Relaxed surfaces of PdTe2 (P-3m1)

Miller indices refer to the conventional cell with roughly a = 4.0 Å, c = 5.1 Å. A slab's termination, or an adsorbate's site, needn't be the most stable one. Unless it was free, the lattice is the bulk crystal's, which may come from another functional.

A (0001) slab (3 Pd and 6 Te atoms), relaxed in r2SCAN+rVV10:
9
Lattice="4.0517 0 0 -2.0259 3.5089 0 0 0 27.3465" pbc="T T F"
Te 2.026 1.17 7.169
Pd 0 0 8.54
Te 0 2.339 9.885
Te 2.026 1.17 12.305
Pd 0 0 13.673
Te 0 2.339 15.042
Te 2.026 1.17 17.461
Pd 0 0 18.806
Te 0 2.339 20.177
